Relaxed structures from a DFT study of these cases:
- bis(acetylacetonato)dioxomolybdenum adsorbed on bare Mo(110)
- the reaction MoO2(acac)2 → C10H13MoO6* + H* (by C-H scission; MoO2(acac)2 = bis(acetylacetonato)dioxomolybdenum) on bare Mo(110)
- the reaction MoO2(acac)2 → MoO(acac)2* + O* (MoO2(acac)2 = bis(acetylacetonato)dioxomolybdenum) on bare Mo(110)

They can include metastable forms and reference structures, such as a clean host or a free molecule. Learned potentials proposed many of the starting structures, and made any amorphous part.

A slab (C10H14Mo89O6), relaxed in r2SCAN+rVV10 with the first 44 atoms held:
119
Lattice="12.9631 0 0 -6.1003 11.8623 0 0 0 30" pbc="T T F"
Mo 6.482 0 6
Mo 9.15 0.539 6
Mo 11.819 1.078 6
Mo 1.525 1.618 6
Mo 4.194 2.157 6
Mo 6.863 2.696 6
Mo 9.532 3.235 6
Mo -0.762 3.774 6
Mo 1.906 4.314 6
Mo 4.575 4.853 6
Mo 7.244 5.392 6
Mo -3.05 5.931 6
Mo -0.381 6.47 6
Mo 2.288 7.01 6
Mo 4.956 7.549 6
Mo 7.625 8.088 6
Mo -2.669 8.627 6
Mo 0 9.166 6
Mo 2.669 9.706 6
Mo 5.338 10.245 6
Mo -4.956 10.784 6
Mo -2.288 11.323 6
Mo 0 0 8.223
Mo 2.669 0.539 8.223
Mo 5.338 1.078 8.223
Mo 8.007 1.618 8.223
Mo 10.676 2.157 8.223
Mo 0.381 2.696 8.223
Mo 3.05 3.235 8.223
Mo 5.719 3.774 8.223
Mo 8.388 4.314 8.223
Mo -1.906 4.853 8.223
Mo 0.763 5.392 8.223
Mo 3.431 5.931 8.223
Mo 6.1 6.47 8.223
Mo 8.769 7.01 8.223
Mo -1.525 7.549 8.223
Mo 1.144 8.088 8.223
Mo 3.813 8.627 8.223
Mo 6.482 9.166 8.223
Mo -3.813 9.706 8.223
Mo -1.144 10.245 8.223
Mo 1.525 10.784 8.223
Mo 4.194 11.323 8.223
Mo 9.163 0.548 10.447
Mo 1.528 1.627 10.438
Mo 6.863 2.69 10.448
Mo 4.567 4.843 10.437
Mo 7.26 5.384 10.441
Mo -3.047 5.944 10.445
Mo -0.382 6.471 10.449
Mo 2.283 7.003 10.444
Mo 0.001 9.16 10.448
Mo 2.666 9.716 10.436
Mo -2.279 11.328 10.442
Mo 6.487 0.002 10.451
Mo 11.818 1.085 10.461
Mo 4.196 2.159 10.45
Mo 9.538 3.237 10.461
Mo -0.767 3.78 10.451
Mo 1.919 4.329 10.454
Mo 4.953 7.539 10.5
Mo 7.622 8.086 10.473
Mo -2.669 8.629 10.458
Mo 5.335 10.243 10.483
Mo -4.959 10.791 10.453
Mo 8.413 4.292 12.544
Mo -3.757 9.793 12.548
Mo 1.514 10.781 12.548
Mo 0.08 0.072 12.559
Mo 2.695 0.576 12.606
Mo 5.349 1.062 12.587
Mo 8.034 1.586 12.59
Mo 10.696 2.138 12.592
Mo 0.379 2.743 12.597
Mo 3.064 3.235 12.574
Mo 5.741 3.755 12.589
Mo -1.925 4.892 12.595
Mo 0.741 5.406 12.564
Mo 6.043 6.348 12.591
Mo -1.573 7.552 12.589
Mo 1.14 8.097 12.593
Mo 3.704 8.567 12.606
Mo -1.112 10.275 12.607
Mo 8.769 7.075 12.666
Mo 4.257 11.325 12.672
Mo 3.408 5.893 12.763
Mo 6.517 9.21 12.793
O 7.142 7.467 13.873
O 4.747 9.754 13.9
Mo 5.31 7.937 14.805
O 3.739 6.297 14.883
H 1.707 4.485 15.302
H 3.318 3.829 15.549
O 6.663 9.32 15.534
H -3.912 10.492 15.541
C 2.583 4.529 15.964
C 3.149 5.903 15.967
O 6.044 6.543 16.118
O 4.093 8.657 16.303
C 7.691 9.03 16.255
H 7.824 4.617 16.532
C -4.352 10.181 16.499
C 7.181 6.621 16.701
C 7.981 7.769 16.778
H -4.922 11.037 16.865
H 2.285 4.213 16.962
C 2.975 6.719 17.079
C 3.347 8.064 17.148
H -3.551 9.935 17.192
C 7.639 5.344 17.33
H 8.901 7.679 17.337
H 2.153 9.665 17.844
H 8.547 5.467 17.915
H 2.417 6.307 17.907
H 6.843 4.934 17.955
C 2.845 8.929 18.262
H 3.677 9.483 18.697
H 2.33 8.356 19.03

A slab (C10H14Mo89O6), relaxed in r2SCAN+rVV10 with the first 44 atoms held:
119
Lattice="12.9631 0 0 -6.1003 11.8623 0 0 0 30" pbc="T T F"
Mo 6.482 0 6
Mo 9.15 0.539 6
Mo 11.819 1.078 6
Mo 1.525 1.618 6
Mo 4.194 2.157 6
Mo 6.863 2.696 6
Mo 9.532 3.235 6
Mo -0.762 3.774 6
Mo 1.906 4.314 6
Mo 4.575 4.853 6
Mo 7.244 5.392 6
Mo -3.05 5.931 6
Mo -0.381 6.47 6
Mo 2.288 7.01 6
Mo 4.956 7.549 6
Mo 7.625 8.088 6
Mo -2.669 8.627 6
Mo 0 9.166 6
Mo 2.669 9.706 6
Mo 5.338 10.245 6
Mo -4.956 10.784 6
Mo -2.288 11.323 6
Mo 0 0 8.223
Mo 2.669 0.539 8.223
Mo 5.338 1.078 8.223
Mo 8.007 1.618 8.223
Mo 10.676 2.157 8.223
Mo 0.381 2.696 8.223
Mo 3.05 3.235 8.223
Mo 5.719 3.774 8.223
Mo 8.388 4.314 8.223
Mo -1.906 4.853 8.223
Mo 0.763 5.392 8.223
Mo 3.431 5.931 8.223
Mo 6.1 6.47 8.223
Mo 8.769 7.01 8.223
Mo -1.525 7.549 8.223
Mo 1.144 8.088 8.223
Mo 3.813 8.627 8.223
Mo 6.482 9.166 8.223
Mo -3.813 9.706 8.223
Mo -1.144 10.245 8.223
Mo 1.525 10.784 8.223
Mo 4.194 11.323 8.223
Mo 1.517 1.602 10.423
Mo 9.552 3.223 10.424
Mo -0.752 3.769 10.448
Mo -3.027 5.911 10.431
Mo -0.378 6.466 10.435
Mo 2.283 7.035 10.45
Mo 4.92 7.559 10.447
Mo 7.635 8.092 10.44
Mo 2.653 9.738 10.437
Mo -4.956 10.781 10.444
Mo -2.288 11.317 10.446
Mo 6.473 0.013 10.454
Mo 9.149 0.54 10.456
Mo 11.818 1.073 10.456
Mo 4.209 2.171 10.482
Mo 6.887 2.71 10.466
Mo 1.919 4.315 10.473
Mo 4.578 4.849 10.487
Mo 7.261 5.384 10.462
Mo -2.679 8.614 10.46
Mo -0.003 9.169 10.455
Mo 5.335 10.242 10.471
Mo 6.102 6.513 12.465
Mo 0.003 0.007 12.599
Mo 2.665 0.521 12.586
Mo 5.356 1.063 12.575
Mo 8.006 1.609 12.581
Mo 10.67 2.163 12.563
Mo 0.381 2.669 12.586
Mo 2.963 3.129 12.603
Mo -1.865 4.847 12.554
Mo 0.753 5.411 12.577
Mo -1.529 7.55 12.586
Mo 1.098 8.093 12.555
Mo 6.533 9.217 12.58
Mo -3.803 9.718 12.594
Mo -1.143 10.242 12.59
Mo 1.54 10.79 12.575
Mo 4.193 11.321 12.606
Mo 8.384 4.317 12.657
Mo 3.344 5.959 12.746
Mo 8.823 6.992 12.714
Mo 3.821 8.687 12.67
Mo 5.743 3.769 12.803
O 4.04 4.258 13.891
O 3.834 7.42 14.219
O 6.464 7.034 14.441
C 7.844 6.94 14.734
C 7.665 4.339 14.79
C 8.39 5.6 14.798
O 6.257 4.352 14.859
Mo 4.836 5.845 14.93
H 9.354 5.548 15.294
H 7.759 2.288 15.445
H 7.953 8.948 15.491
H 9.278 3.183 15.638
C 8.193 3.259 15.707
C 8.28 7.942 15.772
O 3.094 5.401 15.907
H -3.595 7.952 15.856
H 0.479 5.899 15.981
O 5.166 6.975 16.617
H 7.913 3.481 16.745
H 7.846 7.695 16.748
C 2.43 6.096 16.756
C 1.006 5.683 16.919
H 0.948 4.604 17.07
C 4.32 7.501 17.425
C 2.971 7.157 17.481
H 0.513 6.204 17.737
H 5.307 9.348 17.746
H 2.333 7.686 18.174
C 4.891 8.533 18.344
H 5.716 8.099 18.912
H 4.147 8.929 19.031

A slab (C10H14Mo89O6), relaxed in r2SCAN+rVV10 with the first 44 atoms held:
119
Lattice="12.9631 0 0 -6.1003 11.8623 0 0 0 30" pbc="T T F"
Mo 6.482 0 6
Mo 9.15 0.539 6
Mo 11.819 1.078 6
Mo 1.525 1.618 6
Mo 4.194 2.157 6
Mo 6.863 2.696 6
Mo 9.532 3.235 6
Mo -0.762 3.774 6
Mo 1.906 4.314 6
Mo 4.575 4.853 6
Mo 7.244 5.392 6
Mo -3.05 5.931 6
Mo -0.381 6.47 6
Mo 2.288 7.01 6
Mo 4.956 7.549 6
Mo 7.625 8.088 6
Mo -2.669 8.627 6
Mo 0 9.166 6
Mo 2.669 9.706 6
Mo 5.338 10.245 6
Mo -4.956 10.784 6
Mo -2.288 11.323 6
Mo 0 0 8.223
Mo 2.669 0.539 8.223
Mo 5.338 1.078 8.223
Mo 8.007 1.618 8.223
Mo 10.676 2.157 8.223
Mo 0.381 2.696 8.223
Mo 3.05 3.235 8.223
Mo 5.719 3.774 8.223
Mo 8.388 4.314 8.223
Mo -1.906 4.853 8.223
Mo 0.763 5.392 8.223
Mo 3.431 5.931 8.223
Mo 6.1 6.47 8.223
Mo 8.769 7.01 8.223
Mo -1.525 7.549 8.223
Mo 1.144 8.088 8.223
Mo 3.813 8.627 8.223
Mo 6.482 9.166 8.223
Mo -3.813 9.706 8.223
Mo -1.144 10.245 8.223
Mo 1.525 10.784 8.223
Mo 4.194 11.323 8.223
Mo 6.485 0.003 10.45
Mo 9.139 0.555 10.438
Mo 4.196 2.159 10.444
Mo 6.852 2.697 10.446
Mo -3.033 5.923 10.447
Mo 2.282 7.003 10.435
Mo 7.648 8.062 10.424
Mo -0.002 9.171 10.443
Mo 5.347 10.278 10.448
Mo 11.81 1.088 10.456
Mo 1.508 1.603 10.465
Mo 9.526 3.234 10.461
Mo -0.761 3.776 10.464
Mo 1.91 4.317 10.452
Mo 4.592 4.87 10.461
Mo 7.259 5.401 10.458
Mo -0.384 6.479 10.459
Mo 4.953 7.55 10.46
Mo -2.678 8.614 10.45
Mo 2.672 9.708 10.464
Mo -4.959 10.785 10.466
Mo -2.302 11.318 10.456
Mo 6.459 9.176 12.523
Mo 2.687 0.576 12.577
Mo 5.346 1.086 12.593
Mo 8.008 1.598 12.584
Mo 10.669 2.12 12.587
Mo 0.378 2.696 12.592
Mo 3.051 3.244 12.589
Mo 5.707 3.773 12.572
Mo 8.408 4.266 12.554
Mo -1.875 4.839 12.567
Mo 0.783 5.407 12.595
Mo 3.418 5.954 12.587
Mo -1.487 7.538 12.572
Mo 1.147 8.092 12.583
Mo 3.73 8.578 12.607
Mo -1.136 10.268 12.555
Mo 1.512 10.801 12.576
Mo 4.213 11.35 12.616
Mo 6.084 6.528 12.718
Mo 8.796 6.979 12.685
Mo -3.835 9.726 12.671
Mo 0.07 0.083 12.864
O 4.936 9.77 13.821
O 6.382 7.571 14.679
O -4.305 9.534 14.707
C 7.415 6.674 14.809
C -3.597 8.376 14.822
O 6.786 11.466 14.767
C 8.768 7.098 14.966
H -1.813 9.52 15.226
Mo 6.541 9.7 15.184
H 6.046 5.06 15.267
H -1.553 7.757 15.255
H 9.434 6.339 15.361
H 7.758 4.642 15.479
C -2.26 8.562 15.495
C 7.018 5.44 15.588
O 4.877 9.5 16.287
H -2.414 8.554 16.581
H 6.939 5.706 16.651
O 7.468 9.065 16.856
H 2.675 8.36 17.12
C 4.66 9.022 17.462
C 3.218 8.969 17.848
H 2.79 9.973 17.798
C 7.017 8.611 17.978
C 5.668 8.566 18.31
H 8.634 7.309 18.437
H 3.076 8.561 18.846
C 8.074 8.118 18.913
H -4.177 8.921 19.116
H 5.386 8.154 19.268
H 7.656 7.761 19.851

A slab (C10H14Mo89O6), relaxed in r2SCAN+rVV10 with the first 44 atoms held:
119
Lattice="12.9631 0 0 -6.1003 11.8623 0 0 0 30" pbc="T T F"
Mo 6.482 0 6
Mo 9.15 0.539 6
Mo 11.819 1.078 6
Mo 1.525 1.618 6
Mo 4.194 2.157 6
Mo 6.863 2.696 6
Mo 9.532 3.235 6
Mo -0.762 3.774 6
Mo 1.906 4.314 6
Mo 4.575 4.853 6
Mo 7.244 5.392 6
Mo -3.05 5.931 6
Mo -0.381 6.47 6
Mo 2.288 7.01 6
Mo 4.956 7.549 6
Mo 7.625 8.088 6
Mo -2.669 8.627 6
Mo 0 9.166 6
Mo 2.669 9.706 6
Mo 5.338 10.245 6
Mo -4.956 10.784 6
Mo -2.288 11.323 6
Mo 0 0 8.223
Mo 2.669 0.539 8.223
Mo 5.338 1.078 8.223
Mo 8.007 1.618 8.223
Mo 10.676 2.157 8.223
Mo 0.381 2.696 8.223
Mo 3.05 3.235 8.223
Mo 5.719 3.774 8.223
Mo 8.388 4.314 8.223
Mo -1.906 4.853 8.223
Mo 0.763 5.392 8.223
Mo 3.431 5.931 8.223
Mo 6.1 6.47 8.223
Mo 8.769 7.01 8.223
Mo -1.525 7.549 8.223
Mo 1.144 8.088 8.223
Mo 3.813 8.627 8.223
Mo 6.482 9.166 8.223
Mo -3.813 9.706 8.223
Mo -1.144 10.245 8.223
Mo 1.525 10.784 8.223
Mo 4.194 11.323 8.223
Mo 9.164 0.533 10.436
Mo 11.824 1.062 10.431
Mo 1.517 1.615 10.447
Mo 1.908 4.311 10.442
Mo 4.577 4.86 10.443
Mo -0.373 6.484 10.426
Mo -2.67 8.63 10.436
Mo -0.008 9.169 10.446
Mo -4.958 10.783 10.444
Mo -2.288 11.33 10.439
Mo 6.502 0.019 10.469
Mo 4.205 2.166 10.455
Mo 6.879 2.687 10.493
Mo 9.521 3.222 10.467
Mo -0.767 3.775 10.464
Mo 7.222 5.378 10.47
Mo 9.905 5.918 10.472
Mo 2.289 7.008 10.453
Mo 4.956 7.553 10.459
Mo 7.623 8.081 10.458
Mo 2.665 9.703 10.464
Mo 5.34 10.241 10.458
Mo 12.937 0.011 12.582
Mo 2.626 0.533 12.557
Mo 5.283 1.074 12.648
Mo 10.624 2.131 12.609
Mo 0.392 2.688 12.557
Mo 2.994 3.257 12.568
Mo -1.803 4.959 12.615
Mo 0.753 5.404 12.598
Mo 3.402 5.94 12.557
Mo 6.092 6.488 12.625
Mo 8.796 7.065 12.564
Mo -1.515 7.557 12.602
Mo 1.133 8.075 12.592
Mo 3.797 8.618 12.589
Mo 6.479 9.191 12.573
Mo -3.808 9.733 12.596
Mo -1.151 10.223 12.558
Mo 1.532 10.762 12.571
Mo 4.194 11.318 12.569
Mo 8.003 1.572 12.748
Mo 5.663 3.787 12.695
Mo 8.361 4.392 12.712
O 10.173 3.684 13.865
H 4.82 0.336 14.504
O 7.455 1.778 14.735
C 6.113 2.197 14.655
H 6.409 6.93 14.689
O 7.938 4.556 14.763
C 6.579 4.711 14.765
C 5.744 3.574 14.934
C 5.201 1.145 15.221
C 6.137 6.033 15.316
Mo 9.137 2.798 15.362
H 4.775 3.728 15.393
H 5.068 6.065 15.516
H 4.299 1.574 15.652
O 10.065 1.518 15.923
H 5.75 0.557 15.959
H 6.701 6.244 16.232
O 10.215 4.309 16.264
H -2.303 6.927 16.494
O 7.866 2.938 16.991
C 9.835 5.114 17.176
H -1.19 5.951 17.429
C -2.226 6.287 17.38
C 7.791 3.891 17.843
C 8.67 4.969 17.938
H 5.706 3.825 18.199
H -2.483 6.864 18.265
H 8.469 5.716 18.692
C 6.63 3.781 18.781
H 6.652 2.805 19.268
H 6.624 4.568 19.531

A slab (C10H14Mo89O6), relaxed in r2SCAN+rVV10 with the first 44 atoms held:
119
Lattice="12.9631 0 0 -6.1003 11.8623 0 0 0 30" pbc="T T F"
Mo 6.482 0 6
Mo 9.15 0.539 6
Mo 11.819 1.078 6
Mo 1.525 1.618 6
Mo 4.194 2.157 6
Mo 6.863 2.696 6
Mo 9.532 3.235 6
Mo -0.762 3.774 6
Mo 1.906 4.314 6
Mo 4.575 4.853 6
Mo 7.244 5.392 6
Mo -3.05 5.931 6
Mo -0.381 6.47 6
Mo 2.288 7.01 6
Mo 4.956 7.549 6
Mo 7.625 8.088 6
Mo -2.669 8.627 6
Mo 0 9.166 6
Mo 2.669 9.706 6
Mo 5.338 10.245 6
Mo -4.956 10.784 6
Mo -2.288 11.323 6
Mo 0 0 8.223
Mo 2.669 0.539 8.223
Mo 5.338 1.078 8.223
Mo 8.007 1.618 8.223
Mo 10.676 2.157 8.223
Mo 0.381 2.696 8.223
Mo 3.05 3.235 8.223
Mo 5.719 3.774 8.223
Mo 8.388 4.314 8.223
Mo -1.906 4.853 8.223
Mo 0.763 5.392 8.223
Mo 3.431 5.931 8.223
Mo 6.1 6.47 8.223
Mo 8.769 7.01 8.223
Mo -1.525 7.549 8.223
Mo 1.144 8.088 8.223
Mo 3.813 8.627 8.223
Mo 6.482 9.166 8.223
Mo -3.813 9.706 8.223
Mo -1.144 10.245 8.223
Mo 1.525 10.784 8.223
Mo 4.194 11.323 8.223
Mo 9.154 0.534 10.446
Mo 11.816 1.079 10.444
Mo 1.511 1.611 10.44
Mo 4.185 2.137 10.441
Mo 9.528 3.214 10.432
Mo 2.279 7.007 10.441
Mo -2.658 8.634 10.429
Mo 0.004 9.166 10.448
Mo -4.954 10.785 10.449
Mo -2.286 11.316 10.444
Mo 6.493 0.007 10.474
Mo 6.881 2.684 10.462
Mo -0.773 3.781 10.451
Mo 1.902 4.317 10.466
Mo 4.559 4.866 10.461
Mo 7.221 5.385 10.481
Mo 9.903 5.931 10.467
Mo -0.377 6.477 10.45
Mo 4.941 7.55 10.459
Mo 7.629 8.091 10.456
Mo 2.667 9.703 10.46
Mo 5.338 10.247 10.454
Mo -0.009 0.026 12.594
Mo 2.65 0.521 12.607
Mo 5.282 1.053 12.586
Mo 10.634 2.174 12.573
Mo 0.327 2.671 12.603
Mo 2.929 3.119 12.58
Mo 5.57 3.69 12.612
Mo -1.888 4.841 12.564
Mo 0.813 5.394 12.594
Mo 8.849 7.095 12.616
Mo -1.498 7.547 12.589
Mo 1.169 8.06 12.591
Mo 3.826 8.613 12.56
Mo 6.476 9.17 12.581
Mo -3.809 9.699 12.594
Mo -1.15 10.213 12.591
Mo 1.514 10.767 12.582
Mo 4.195 11.343 12.57
Mo 7.981 1.682 12.718
Mo 8.392 4.296 12.657
Mo 3.462 5.887 12.675
Mo 6.135 6.548 12.682
O 5.033 5.237 13.914
O 7.8 5.839 13.858
O 7.258 2.043 14.774
Mo 6.705 4.397 14.895
H 1.268 11.098 15.039
H 8.898 0.112 15.284
C 1.804 11.807 15.706
C 7.143 1.219 15.772
O 8.425 4.122 15.945
O 6.392 6.166 15.922
H -1.912 4.486 16.031
H 6.836 8.803 16.084
O 5.559 3.617 16.347
C 9.081 5.047 16.554
C 7.306 6.8 16.556
H 1.877 11.327 16.681
C 6.278 1.425 16.844
C 8.593 6.325 16.832
C 10.47 4.658 16.945
C 5.468 2.54 17.033
C 6.909 8.178 16.983
H 9.26 6.999 17.351
H 5.917 8.154 17.434
H 10.451 3.711 17.488
H -1.999 5.422 17.541
H 6.194 0.62 17.561
H 3.439 2.661 17.622
H 7.626 8.627 17.666
C 4.418 2.559 18.096
H 4.429 1.655 18.701
H 4.557 3.436 18.731

A slab (C10H14Mo89O6), relaxed in r2SCAN+rVV10 with the first 44 atoms held:
119
Lattice="12.9631 0 0 -6.1003 11.8623 0 0 0 30" pbc="T T F"
Mo 6.482 0 6
Mo 9.15 0.539 6
Mo 11.819 1.078 6
Mo 1.525 1.618 6
Mo 4.194 2.157 6
Mo 6.863 2.696 6
Mo 9.532 3.235 6
Mo -0.762 3.774 6
Mo 1.906 4.314 6
Mo 4.575 4.853 6
Mo 7.244 5.392 6
Mo -3.05 5.931 6
Mo -0.381 6.47 6
Mo 2.288 7.01 6
Mo 4.956 7.549 6
Mo 7.625 8.088 6
Mo -2.669 8.627 6
Mo 0 9.166 6
Mo 2.669 9.706 6
Mo 5.338 10.245 6
Mo -4.956 10.784 6
Mo -2.288 11.323 6
Mo 0 0 8.223
Mo 2.669 0.539 8.223
Mo 5.338 1.078 8.223
Mo 8.007 1.618 8.223
Mo 10.676 2.157 8.223
Mo 0.381 2.696 8.223
Mo 3.05 3.235 8.223
Mo 5.719 3.774 8.223
Mo 8.388 4.314 8.223
Mo -1.906 4.853 8.223
Mo 0.763 5.392 8.223
Mo 3.431 5.931 8.223
Mo 6.1 6.47 8.223
Mo 8.769 7.01 8.223
Mo -1.525 7.549 8.223
Mo 1.144 8.088 8.223
Mo 3.813 8.627 8.223
Mo 6.482 9.166 8.223
Mo -3.813 9.706 8.223
Mo -1.144 10.245 8.223
Mo 1.525 10.784 8.223
Mo 4.194 11.323 8.223
Mo 11.82 1.081 10.438
Mo 1.529 1.621 10.428
Mo -0.769 3.769 10.437
Mo -2.667 8.629 10.44
Mo -0.023 9.168 10.425
Mo 2.65 9.702 10.446
Mo -4.941 10.799 10.4
Mo -2.289 11.32 10.44
Mo 6.474 0 10.451
Mo 9.156 0.538 10.455
Mo 4.206 2.171 10.462
Mo 6.873 2.694 10.456
Mo 9.53 3.236 10.453
Mo 1.917 4.322 10.457
Mo 4.577 4.867 10.496
Mo 7.228 5.364 10.469
Mo 9.904 5.93 10.452
Mo -0.376 6.467 10.456
Mo 2.279 7.038 10.457
Mo 4.94 7.537 10.509
Mo 7.613 8.076 10.477
Mo 5.337 10.244 10.46
Mo 2.67 0.48 12.549
Mo 0.684 5.301 12.55
Mo 1.532 10.765 12.549
Mo 0.023 0.026 12.59
Mo 5.373 1.001 12.564
Mo 8.019 1.601 12.563
Mo 10.677 2.162 12.595
Mo 0.352 2.682 12.556
Mo 3.065 3.164 12.629
Mo 8.402 4.317 12.625
Mo -1.918 4.832 12.579
Mo 8.838 7.02 12.556
Mo -1.486 7.546 12.593
Mo 6.63 9.316 12.576
Mo -3.766 9.707 12.603
Mo -1.12 10.213 12.587
Mo 4.185 11.338 12.565
Mo 5.721 3.721 12.727
Mo 3.355 5.918 12.732
Mo 1.113 8.073 12.663
Mo 3.831 8.681 12.715
Mo 6.182 6.43 12.772
O 5.625 8.172 13.836
O 2.491 7.623 14.048
H 2.359 2.535 14.505
C 4.123 3.925 14.645
O 3.562 5.206 14.68
H 8.693 4.87 14.759
C 6.503 4.765 14.942
O 6.218 6.092 14.935
Mo 4.308 7.105 14.87
C 5.517 3.763 14.997
C 3.165 2.915 15.216
H 5.813 2.803 15.4
C 7.887 4.465 15.426
H 3.674 2.023 15.577
H 8.052 3.4 15.577
O 4.188 9.047 15.623
H 2.867 11.366 15.553
H 2.581 3.387 16.009
H 8.07 5.009 16.359
C 3.388 9.546 16.489
C 3.329 11.036 16.497
H 4.339 11.448 16.5
O 3.421 6.665 16.697
H 2.755 11.427 17.334
C 2.628 8.788 17.382
C 2.731 7.403 17.483
H 1.285 5.986 18.111
H 1.993 9.31 18.083
C 2.013 6.662 18.567
H 2.724 6.042 19.116
H 1.501 7.33 19.256

A slab (C10H14Mo89O6), relaxed in r2SCAN+rVV10 with the first 44 atoms held:
119
Lattice="12.9631 0 0 -6.1003 11.8623 0 0 0 30" pbc="T T F"
Mo 6.482 0 6
Mo 9.15 0.539 6
Mo 11.819 1.078 6
Mo 1.525 1.618 6
Mo 4.194 2.157 6
Mo 6.863 2.696 6
Mo 9.532 3.235 6
Mo -0.762 3.774 6
Mo 1.906 4.314 6
Mo 4.575 4.853 6
Mo 7.244 5.392 6
Mo -3.05 5.931 6
Mo -0.381 6.47 6
Mo 2.288 7.01 6
Mo 4.956 7.549 6
Mo 7.625 8.088 6
Mo -2.669 8.627 6
Mo 0 9.166 6
Mo 2.669 9.706 6
Mo 5.338 10.245 6
Mo -4.956 10.784 6
Mo -2.288 11.323 6
Mo 0 0 8.223
Mo 2.669 0.539 8.223
Mo 5.338 1.078 8.223
Mo 8.007 1.618 8.223
Mo 10.676 2.157 8.223
Mo 0.381 2.696 8.223
Mo 3.05 3.235 8.223
Mo 5.719 3.774 8.223
Mo 8.388 4.314 8.223
Mo -1.906 4.853 8.223
Mo 0.763 5.392 8.223
Mo 3.431 5.931 8.223
Mo 6.1 6.47 8.223
Mo 8.769 7.01 8.223
Mo -1.525 7.549 8.223
Mo 1.144 8.088 8.223
Mo 3.813 8.627 8.223
Mo 6.482 9.166 8.223
Mo -3.813 9.706 8.223
Mo -1.144 10.245 8.223
Mo 1.525 10.784 8.223
Mo 4.194 11.323 8.223
Mo 1.522 1.608 10.426
Mo 6.874 2.69 10.439
Mo -0.765 3.776 10.449
Mo 7.263 5.387 10.449
Mo -0.013 9.157 10.443
Mo 2.627 9.719 10.416
Mo 5.341 10.266 10.431
Mo -2.293 11.31 10.443
Mo 6.467 0.004 10.456
Mo 9.155 0.539 10.459
Mo 11.82 1.086 10.456
Mo 4.204 2.161 10.46
Mo 9.532 3.232 10.459
Mo 1.919 4.322 10.478
Mo 4.589 4.86 10.477
Mo 9.915 5.924 10.451
Mo -0.378 6.48 10.466
Mo 2.286 7.02 10.48
Mo 4.953 7.555 10.452
Mo 7.627 8.094 10.463
Mo -2.682 8.618 10.469
Mo -4.957 10.777 10.453
Mo 3.867 8.688 12.537
Mo 1.529 10.777 12.538
Mo 0.003 0.038 12.579
Mo 2.661 0.542 12.565
Mo 5.342 1.043 12.568
Mo 7.986 1.619 12.571
Mo 10.661 2.18 12.585
Mo 0.369 2.686 12.601
Mo 2.968 3.171 12.609
Mo 5.674 3.758 12.648
Mo 8.351 4.299 12.61
Mo -1.902 4.854 12.578
Mo 0.707 5.319 12.572
Mo 6.138 6.476 12.598
Mo -1.452 7.54 12.585
Mo -1.115 10.196 12.581
Mo 4.191 11.349 12.58
Mo 8.774 7.019 12.715
Mo 1.189 8.039 12.698
Mo 6.521 9.254 12.669
Mo -3.776 9.708 12.675
Mo 3.444 5.917 12.875
O 4.116 4.289 13.844
O 2.826 7.542 13.946
H 7.85 3.889 14.65
Mo 4.948 7.838 14.647
H -3.517 10.414 14.59
C 7.629 6.099 14.736
O 6.254 6.171 14.658
C 8.051 8.602 14.677
O 6.695 8.923 14.79
C 8.454 7.234 14.939
C 8.075 4.784 15.299
C -4.029 9.666 15.281
O 4.058 9.545 15.415
H 9.133 4.778 15.55
H -3.566 7.08 15.45
H 2.058 11.304 15.518
H -3.212 9.228 15.854
H -4.638 10.317 15.91
H 7.472 4.553 16.185
O 4.133 6.872 16.295
C 3.091 9.611 16.259
C 2.535 10.982 16.456
H 3.348 11.687 16.638
C 3.107 7.235 16.967
C 2.559 8.522 16.952
H 2.162 5.355 17.187
H 1.805 11.028 17.261
H 1.714 8.711 17.599
C 2.51 6.168 17.83
H 1.681 6.533 18.431
H 3.281 5.749 18.479
